Relaxed structures: CsRbK2ZnAs2

In CsRbK2ZnAs2, every As atom was replaced by P or Sb. Each began in the structure of CsRbK2ZnAs2, and the atoms and the lattice relaxed within its symmetry.

CsRbK2ZnAs2 (R3m), relaxed in HSE06 (our DFT code):
{"group": "R3m", "cell": {"a": 5.889, "c": 28.643}, "sites": [["As", "3a", 0, 0, 0.0811], ["As", "3a", 0, 0, 0.92], ["Cs", "3a", 0, 0, 0.2071], ["K", "3a", 0, 0, 0.3819], ["K", "3a", 0, 0, 0.6187], ["Rb", "3a", 0, 0, 0.7908], ["Zn", "3a", 0, 0, 0.0004]]}

CsRbK2ZnAs2 (R3m), relaxed in PBEsol+U (VASP):
{"group": "R3m", "cell": {"a": 5.791, "c": 28.168}, "sites": [["As", "3a", 0, 0, 0.0803], ["As", "3a", 0, 0, 0.9189], ["Cs", "3a", 0, 0, 0.7929], ["K", "3a", 0, 0, 0.3797], ["K", "3a", 0, 0, 0.6197], ["Rb", "3a", 0, 0, 0.2088], ["Zn", "3a", 0, 0, 0.9997]]}

CsRbK2ZnAs2 (R3m), relaxed in LDA (CP2K):
{"group": "R3m", "cell": {"a": 5.66, "c": 27.961}, "sites": [["As", "3a", 0, 0, 0.082], ["As", "3a", 0, 0, 0.9188], ["Cs", "3a", 0, 0, 0.2064], ["K", "3a", 0, 0, 0.38], ["K", "3a", 0, 0, 0.6206], ["Rb", "3a", 0, 0, 0.7919], ["Zn", "3a", 0, 0, 0.0002]]}

CsRbK2ZnP2 (R3m), relaxed in PBEsol (our DFT code):
{"group": "R3m", "cell": {"a": 5.676, "c": 27.412}, "sites": [["Cs", "3a", 0, 0, 0.7929], ["K", "3a", 0, 0, 0.3806], ["K", "3a", 0, 0, 0.619], ["P", "3a", 0, 0, 0.0797], ["P", "3a", 0, 0, 0.9195], ["Rb", "3a", 0, 0, 0.2085], ["Zn", "3a", 0, 0, 0.9997]]}

CsRbK2ZnP2 (R3m), relaxed in r2SCAN (our DFT code):
{"group": "R3m", "cell": {"a": 5.742, "c": 27.793}, "sites": [["Cs", "3a", 0, 0, 0.7931], ["K", "3a", 0, 0, 0.3796], ["K", "3a", 0, 0, 0.6201], ["P", "3a", 0, 0, 0.0785], ["P", "3a", 0, 0, 0.9206], ["Rb", "3a", 0, 0, 0.2084], ["Zn", "3a", 0, 0, 0.9997]]}

CsRbK2ZnP2 (R3m), relaxed in PBEsol+U (VASP):
{"group": "R3m", "cell": {"a": 5.677, "c": 27.366}, "sites": [["Cs", "3a", 0, 0, 0.7927], ["K", "3a", 0, 0, 0.3805], ["K", "3a", 0, 0, 0.6191], ["P", "3a", 0, 0, 0.0792], ["P", "3a", 0, 0, 0.9201], ["Rb", "3a", 0, 0, 0.2087], ["Zn", "3a", 0, 0, 0.9998]]}

CsRbK2ZnP2 (R3m), relaxed in LDA (CP2K):
{"group": "R3m", "cell": {"a": 5.571, "c": 27.216}, "sites": [["Cs", "3a", 0, 0, 0.2068], ["K", "3a", 0, 0, 0.3798], ["K", "3a", 0, 0, 0.6206], ["P", "3a", 0, 0, 0.0806], ["P", "3a", 0, 0, 0.9202], ["Rb", "3a", 0, 0, 0.7918], ["Zn", "3a", 0, 0, 0.0002]]}

CsRbK2ZnSb2 (R3m), relaxed in PBEsol (our DFT code):
{"group": "R3m", "cell": {"a": 6.049, "c": 30.146}, "sites": [["Cs", "3a", 0, 0, 0.2063], ["K", "3a", 0, 0, 0.3789], ["K", "3a", 0, 0, 0.6219], ["Rb", "3a", 0, 0, 0.7915], ["Sb", "3a", 0, 0, 0.0824], ["Sb", "3a", 0, 0, 0.9186], ["Zn", "3a", 0, 0, 0.0004]]}

CsRbK2ZnSb2 (R3m), relaxed in r2SCAN (our DFT code):
{"group": "R3m", "cell": {"a": 6.125, "c": 30.567}, "sites": [["Cs", "3a", 0, 0, 0.206], ["K", "3a", 0, 0, 0.378], ["K", "3a", 0, 0, 0.6227], ["Rb", "3a", 0, 0, 0.7917], ["Sb", "3a", 0, 0, 0.0814], ["Sb", "3a", 0, 0, 0.9197], ["Zn", "3a", 0, 0, 0.0004]]}

CsRbK2ZnSb2 (R3m), relaxed in PBEsol+U (VASP):
{"group": "R3m", "cell": {"a": 6.056, "c": 30.124}, "sites": [["Cs", "3a", 0, 0, 0.7935], ["K", "3a", 0, 0, 0.3784], ["K", "3a", 0, 0, 0.6208], ["Rb", "3a", 0, 0, 0.2086], ["Sb", "3a", 0, 0, 0.0812], ["Sb", "3a", 0, 0, 0.9178], ["Zn", "3a", 0, 0, 0.9997]]}

CsRbK2ZnSb2 (R3m), relaxed in LDA (CP2K):
{"group": "R3m", "cell": {"a": 5.929, "c": 29.96}, "sites": [["Cs", "3a", 0, 0, 0.7942], ["K", "3a", 0, 0, 0.3771], ["K", "3a", 0, 0, 0.6221], ["Rb", "3a", 0, 0, 0.2084], ["Sb", "3a", 0, 0, 0.0812], ["Sb", "3a", 0, 0, 0.9175], ["Zn", "3a", 0, 0, 0.9995]]}

CsRbK2ZnSb2 (R3m), held on the lattice of CsRbK2ZnAs2, relaxed in HSE06 (our DFT code):
{"group": "R3m", "cell": {"a": 5.89, "c": 28.644}, "sites": [["Cs", "3a", 0, 0, 0.2074], ["K", "3a", 0, 0, 0.3788], ["K", "3a", 0, 0, 0.6223], ["Rb", "3a", 0, 0, 0.7918], ["Sb", "3a", 0, 0, 0.0846], ["Sb", "3a", 0, 0, 0.9153], ["Zn", "3a", 0, 0, 0.9998]]}

CsRbK2ZnSb2 (R3m), held on the lattice of CsRbK2ZnAs2, relaxed in PBEsol (our DFT code):
{"group": "R3m", "cell": {"a": 5.787, "c": 28.199}, "sites": [["Cs", "3a", 0, 0, 0.2074], ["K", "3a", 0, 0, 0.3765], ["K", "3a", 0, 0, 0.6246], ["Rb", "3a", 0, 0, 0.7919], ["Sb", "3a", 0, 0, 0.0852], ["Sb", "3a", 0, 0, 0.9147], ["Zn", "3a", 0, 0, 0.9998]]}

CsRbK2ZnSb2 (R3m), held on the lattice of CsRbK2ZnAs2, relaxed in r2SCAN (our DFT code):
{"group": "R3m", "cell": {"a": 5.849, "c": 28.562}, "sites": [["Cs", "3a", 0, 0, 0.7932], ["K", "3a", 0, 0, 0.3744], ["K", "3a", 0, 0, 0.6245], ["Rb", "3a", 0, 0, 0.2075], ["Sb", "3a", 0, 0, 0.0842], ["Sb", "3a", 0, 0, 0.9159], ["Zn", "3a", 0, 0, 0.0002]]}

CsRbK2ZnSb2 (R3m), held on the lattice of CsRbK2ZnAs2, relaxed in PBEsol+U (VASP):
{"group": "R3m", "cell": {"a": 5.791, "c": 28.169}, "sites": [["Cs", "3a", 0, 0, 0.2076], ["K", "3a", 0, 0, 0.3765], ["K", "3a", 0, 0, 0.6246], ["Rb", "3a", 0, 0, 0.7918], ["Sb", "3a", 0, 0, 0.0849], ["Sb", "3a", 0, 0, 0.915], ["Zn", "3a", 0, 0, 0.9997]]}

CsRbK2ZnSb2 (R3m), held on the lattice of CsRbK2ZnAs2, relaxed in LDA (CP2K):
{"group": "R3m", "cell": {"a": 5.66, "c": 27.961}, "sites": [["Cs", "3a", 0, 0, 0.2067], ["K", "3a", 0, 0, 0.3746], ["K", "3a", 0, 0, 0.6267], ["Rb", "3a", 0, 0, 0.7924], ["Sb", "3a", 0, 0, 0.0851], ["Sb", "3a", 0, 0, 0.9148], ["Zn", "3a", 0, 0, 0.9998]]}
